Relaxed structures: R-3m Sb(0001) on C2/m NiPS3(001)

7 cells of Sb(0001) on 2 of NiPS3(001), with [5-4-10] along [110]; the film is strained by +1.3% and +1.2% in the plane and −1.7% along its normal. The learned potential PET-MAD placed the film on the substrate, for up to three pairs of terminations. DFT then relaxed up to 6 Å on each side of the interface, with the rest of the substrate held and the rest of the film rigid, and the same atoms of each slab alone.

The interface (Ni32P32S96Sb56), relaxed in r2SCAN+rVV10:
216
Lattice="5.8008 10.0412 0 -5.8008 10.0412 0 0 0 51.2" pbc="T T F"
S -0.463 2.51 6.542
S -3.363 7.531 6.542
S 2.437 7.531 6.542
S -0.463 12.552 6.542
S -0.392 5.814 6.55
S -0.392 9.248 6.55
S -3.292 10.835 6.55
S 2.509 10.835 6.55
S -3.292 14.268 6.55
S 2.509 14.268 6.55
S -0.392 15.855 6.55
S -0.392 19.289 6.55
P -1.381 7.531 6.993
P -4.281 12.552 6.993
P 1.52 12.552 6.993
P -1.381 17.572 6.993
Ni -1.388 4.181 8.072
Ni 1.512 5.86 8.072
Ni -4.288 9.202 8.072
Ni 1.512 9.202 8.072
Ni -1.388 10.88 8.072
Ni 4.413 10.88 8.072
Ni -1.388 14.223 8.072
Ni 1.512 15.901 8.072
P -1.395 7.531 9.152
P -4.296 12.552 9.152
P 1.505 12.552 9.152
P -1.395 17.572 9.152
S 0.516 4.227 9.594
S -2.385 5.814 9.594
S 0.587 7.531 9.602
S -2.385 9.248 9.594
S 3.416 9.248 9.594
S -5.285 10.835 9.594
S 0.516 10.835 9.594
S -2.313 12.552 9.602
S 3.488 12.552 9.602
S 0.516 14.268 9.594
S -2.385 15.855 9.594
S 0.587 17.572 9.602
S 1.45 2.51 12.872
S -1.379 4.227 12.88
S 1.521 5.814 12.88
S -1.45 7.531 12.872
S 4.35 7.531 12.872
S -4.279 9.248 12.88
S 1.521 9.248 12.88
S -1.379 10.835 12.88
S 4.422 10.835 12.88
S 1.45 12.552 12.872
S -1.379 14.268 12.88
S 1.521 15.855 12.88
P 0.532 7.531 13.322
P -2.368 12.552 13.322
P 3.433 12.552 13.322
P 0.532 17.572 13.322
Ni 0.525 4.181 14.402
Ni -2.376 5.86 14.402
Ni -2.376 9.202 14.402
Ni 3.425 9.202 14.402
Ni -5.276 10.88 14.402
Ni 0.525 10.88 14.402
Ni 0.525 14.223 14.402
Ni -2.376 15.901 14.402
P 0.517 7.531 15.481
P -2.383 12.552 15.481
P 3.418 12.552 15.481
P 0.518 17.572 15.481
S -0.4 2.51 15.931
S 2.429 4.227 15.924
S -0.472 5.814 15.924
S -3.301 7.531 15.931
S 2.5 7.531 15.931
S -0.472 9.248 15.924
S 5.329 9.248 15.924
S -3.372 10.835 15.924
S 2.429 10.835 15.924
S -0.4 12.552 15.931
S 2.429 14.268 15.924
S -0.472 15.855 15.924
S 0.534 4.227 19.209
S -2.367 5.814 19.209
S 0.462 7.531 19.201
S -2.367 9.248 19.209
S 3.434 9.248 19.209
S -5.267 10.835 19.209
S 0.534 10.835 19.209
S -2.438 12.552 19.201
S 3.363 12.552 19.201
S 0.534 14.268 19.209
S -2.367 15.856 19.209
S 0.462 17.572 19.201
P -0.455 2.51 19.652
P -3.356 7.531 19.652
P 2.445 7.531 19.652
P -0.455 12.552 19.652
Ni -0.463 5.86 20.731
Ni -0.463 9.202 20.731
Ni -3.363 10.88 20.731
Ni 2.438 10.88 20.731
Ni -3.363 14.223 20.731
Ni 2.438 14.223 20.731
Ni -0.463 15.901 20.731
Ni -0.463 19.243 20.731
P -0.47 2.51 21.811
P -3.37 7.531 21.811
P 2.43 7.531 21.811
P -0.47 12.552 21.811
S -1.459 4.227 22.253
S 1.441 5.814 22.253
S -1.388 7.531 22.261
S -4.359 9.248 22.253
S 1.441 9.248 22.253
S -1.459 10.835 22.253
S 4.342 10.835 22.253
S -4.288 12.552 22.261
S 1.513 12.552 22.261
S -1.459 14.268 22.253
S 1.441 15.855 22.253
S -1.388 17.572 22.261
S -0.529 2.513 25.534
S -0.453 5.798 25.516
S -3.438 7.524 25.528
S 2.382 7.523 25.504
S -0.463 9.249 25.496
S -3.363 10.827 25.532
S 2.457 10.847 25.516
S -0.532 12.563 25.52
S -3.345 14.264 25.537
S 2.448 14.281 25.545
S -0.447 15.85 25.549
S -0.448 19.297 25.536
P -1.444 7.523 25.945
P -4.344 12.55 25.98
P 1.455 12.558 25.968
P -1.438 17.574 25.973
Ni 1.453 5.857 27.032
Ni 1.449 9.205 26.994
Ni -1.454 10.878 27.024
Ni -1.446 4.18 27.061
Ni -4.354 9.2 27.06
Ni 4.349 10.886 27.054
Ni -1.452 14.221 27.07
Ni 1.449 15.903 27.076
P 1.449 2.507 28.148
P -1.439 7.528 28.107
P 4.342 7.543 28.139
P 1.438 12.544 28.133
S 0.553 7.546 28.524
S 3.328 9.264 28.549
S 0.44 10.81 28.527
S 0.449 0.791 28.599
S 0.467 4.238 28.586
S -2.426 5.813 28.583
S 3.345 5.828 28.584
S -2.431 9.241 28.558
S -2.366 12.532 28.595
S 3.417 12.548 28.602
S 0.445 14.259 28.602
S 0.525 17.581 28.609
Sb -0.694 2.839 31.977
Sb 0.107 7.127 32.009
Sb 4.292 8.563 31.992
Sb -3.204 10.038 31.989
Sb 0.973 11.479 32.001
Sb -2.36 14.312 31.976
Sb 1.773 15.757 31.971
Sb 0.122 0.458 33.494
Sb 0.96 4.738 33.491
Sb -2.384 7.633 33.481
Sb 1.791 9.058 33.465
Sb -1.529 11.937 33.486
Sb 2.63 13.385 33.487
Sb -0.701 16.216 33.487
Sb -1.517 5.235 35.748
Sb 2.627 6.669 35.748
Sb -0.689 9.537 35.747
Sb 3.454 10.971 35.746
Sb -4.003 12.406 35.747
Sb 0.141 13.84 35.749
Sb 0.969 18.142 35.748
Sb -0.691 2.841 37.231
Sb 0.138 7.144 37.231
Sb 4.282 8.579 37.231
Sb -3.177 10.013 37.231
Sb 0.967 11.448 37.231
Sb -2.348 14.317 37.231
Sb 1.796 15.751 37.231
Sb 0.138 0.45 39.454
Sb 0.967 4.754 39.454
Sb -2.348 7.623 39.454
Sb 1.795 9.057 39.454
Sb -1.519 11.926 39.454
Sb 2.624 13.36 39.454
Sb -0.691 16.229 39.454
Sb -1.521 5.23 40.92
Sb 2.623 6.664 40.92
Sb -0.692 9.533 40.92
Sb 3.451 10.968 40.92
Sb -4.007 12.402 40.92
Sb 0.137 13.836 40.92
Sb 0.965 18.14 40.92
Sb -0.689 2.842 43.22
Sb 0.14 7.146 43.22
Sb 4.283 8.58 43.22
Sb -3.175 10.015 43.22
Sb 0.968 11.449 43.22
Sb -2.346 14.318 43.22
Sb 1.797 15.753 43.22
Sb 0.141 0.45 44.692
Sb 0.97 4.753 44.692
Sb -2.345 7.622 44.692
Sb 1.799 9.057 44.692
Sb -1.516 11.925 44.692
Sb 2.627 13.36 44.692
Sb -0.687 16.229 44.692

The strained slab of R-3m Sb(0001) alone (Sb56), relaxed in r2SCAN+rVV10:
56
Lattice="5.8008 10.0412 0 -5.8008 10.0412 0 0 0 25.92" pbc="T T F"
Sb -0.703 2.843 6.593
Sb 0.125 7.146 6.591
Sb 4.269 8.582 6.591
Sb -3.189 10.015 6.592
Sb 0.954 11.45 6.591
Sb -2.361 14.319 6.593
Sb 1.783 15.754 6.59
Sb 0.125 0.452 8.093
Sb 0.953 4.756 8.093
Sb -2.361 7.624 8.093
Sb 1.782 9.059 8.092
Sb -1.533 11.928 8.093
Sb 2.61 13.363 8.093
Sb -0.703 16.232 8.093
Sb -1.523 5.234 10.37
Sb 2.621 6.668 10.37
Sb -0.694 9.537 10.37
Sb 3.449 10.972 10.37
Sb -4.009 12.406 10.37
Sb 0.135 13.84 10.37
Sb 0.963 18.144 10.37
Sb -0.697 2.841 11.853
Sb 0.132 7.145 11.853
Sb 4.275 8.579 11.853
Sb -3.183 10.014 11.853
Sb 0.961 11.448 11.853
Sb -2.354 14.317 11.853
Sb 1.789 15.752 11.853
Sb 0.132 0.451 14.077
Sb 0.961 4.754 14.077
Sb -2.354 7.623 14.077
Sb 1.789 9.057 14.077
Sb -1.526 11.926 14.077
Sb 2.618 13.361 14.077
Sb -0.697 16.23 14.077
Sb -1.527 5.23 15.543
Sb 2.616 6.665 15.543
Sb -0.698 9.533 15.543
Sb 3.445 10.968 15.543
Sb -4.013 12.402 15.543
Sb 0.13 13.837 15.543
Sb 0.959 18.14 15.543
Sb -0.695 2.843 17.842
Sb 0.133 7.146 17.842
Sb 4.277 8.581 17.842
Sb -3.181 10.015 17.842
Sb 0.962 11.45 17.842
Sb -2.353 14.318 17.842
Sb 1.791 15.753 17.842
Sb 0.135 0.45 19.315
Sb 0.964 4.753 19.315
Sb -2.351 7.622 19.315
Sb 1.792 9.057 19.315
Sb -1.522 11.926 19.315
Sb 2.621 13.36 19.315
Sb -0.693 16.229 19.315
